Relaxed structures from a DFT study of the reaction O-H* + SiMe3(OMe) + MeNH2 → O-SiMe3* + MeOH + MeNH2 (first ligand exchange) on α-cristobalite SiO2(101) with 4.9 single silanols per nm²

They can include metastable forms and reference structures, such as a clean host or a free molecule. Learned potentials proposed many of the starting structures, and made any amorphous part.

A slab (C3H24O64Si33), relaxed in r2SCAN+rVV10 with the first 40 atoms held:
124
Lattice="12.8567 0 0 -2.0524 12.6918 0 0 0 27.5" pbc="T T F"
H 7.08 2.814 6
H 3.353 5.987 6
H -0.375 9.16 6
H 8.755 12.333 6
H 1.73 0.184 6.474
H 10.859 3.357 6.474
H 7.132 6.53 6.474
H 3.405 9.703 6.474
O 5.86 1.102 7.332
O 2.133 4.275 7.332
O 11.262 7.448 7.332
O 7.535 10.621 7.332
Si 6.589 2.542 7.355
Si 2.862 5.715 7.355
Si -0.866 8.888 7.355
Si 8.264 12.061 7.355
Si 2.254 0.294 7.843
O 9.266 0.518 7.774
Si 11.383 3.467 7.843
O 5.539 3.691 7.774
Si 7.656 6.64 7.843
O 1.812 6.864 7.774
Si 3.929 9.813 7.843
O 10.942 10.037 7.774
O 0 2.816 7.898
O 9.129 5.989 7.898
O 5.402 9.162 7.898
O 1.675 12.335 7.898
Si 5.232 0.017 8.345
O 2.383 1.84 8.29
Si 1.505 3.19 8.345
O 11.512 5.013 8.29
Si 10.634 6.363 8.345
O 7.785 8.186 8.29
Si 6.907 9.536 8.345
O 4.058 11.358 8.29
O 7.806 2.577 8.414
O 4.078 5.75 8.414
O 0.351 8.923 8.414
O 9.48 12.096 8.414
Si 9.106 1.718 8.849
Si 1.649 8.066 8.849
Si 10.776 11.237 8.846
O 10.406 2.676 8.866
Si 5.377 4.894 8.851
O 6.682 5.846 8.865
O 2.953 9.021 8.865
O -0.773 12.189 8.865
O 5.259 0.628 9.843
O 1.522 3.835 9.823
O 10.64 6.999 9.828
O 6.967 10.181 9.817
O 8.923 1.126 10.339
O 1.45 7.491 10.343
O 10.558 10.642 10.328
O 5.183 4.33 10.354
Si 4.669 0.396 11.326
O 0.172 2.151 11.296
Si 0.914 3.588 11.296
O 9.291 5.344 11.34
Si 10.058 6.772 11.315
O 5.571 8.496 11.253
Si 6.345 9.918 11.273
O 1.832 11.675 11.356
O 5.304 11.108 11.605
O 3.664 1.602 11.694
O -0.113 4.772 11.673
O 9.03 7.956 11.693
Si 9.475 1.31 11.849
Si -1.73 10.833 11.828
Si 5.726 4.509 11.869
Si 2.01 7.661 11.851
O -0.269 10.149 11.947
O 10.947 0.68 12.023
O 7.194 3.852 12.025
O 3.492 7.037 11.976
O 9.58 2.872 12.245
O -1.559 12.393 12.199
O 5.866 6.064 12.291
Si 5.013 7.433 12.343
O 2.129 9.219 12.278
O 5.862 0.403 12.421
Si 12.481 1.057 12.362
O 2.118 3.623 12.373
Si 8.727 4.235 12.362
O 11.27 6.805 12.376
O 7.509 9.955 12.387
Si 1.236 10.564 12.359
O 8.452 0.537 12.836
Si 3.417 2.768 12.792
Si -0.291 5.932 12.799
O 1.018 6.877 12.849
Si 8.834 9.119 12.811
O 10.118 10.097 12.849
Si 5.133 12.223 12.761
O 4.716 3.733 12.864
O 5.21 8.04 13.841
O 12.569 1.632 13.873
O 8.918 4.873 13.853
O 1.307 11.211 13.856
H 4.955 8.958 13.992
H 0.581 1.87 14.216
O 3.045 2.151 14.247
O 4.967 11.448 14.162
O -0.483 5.323 14.284
O 8.656 8.53 14.307
H 11.497 4.986 14.486
H 7.851 8.03 14.469
H 3.642 1.507 14.639
H 8.53 4.403 14.593
H 0.864 10.725 14.554
H 5.788 1.304 15.366
H 2.556 12.671 15.533
H 8.826 0.63 15.84
Si 4.821 11.808 15.776
C 5.533 0.405 15.936
H 3.398 9.83 16.183
H 7.235 11.673 16.25
C 6.46 12.431 16.39
H 5.095 9.457 16.5
C 4.324 10.224 16.61
H 5.355 0.702 16.971
H 6.424 12.683 17.452
H 4.16 10.371 17.68
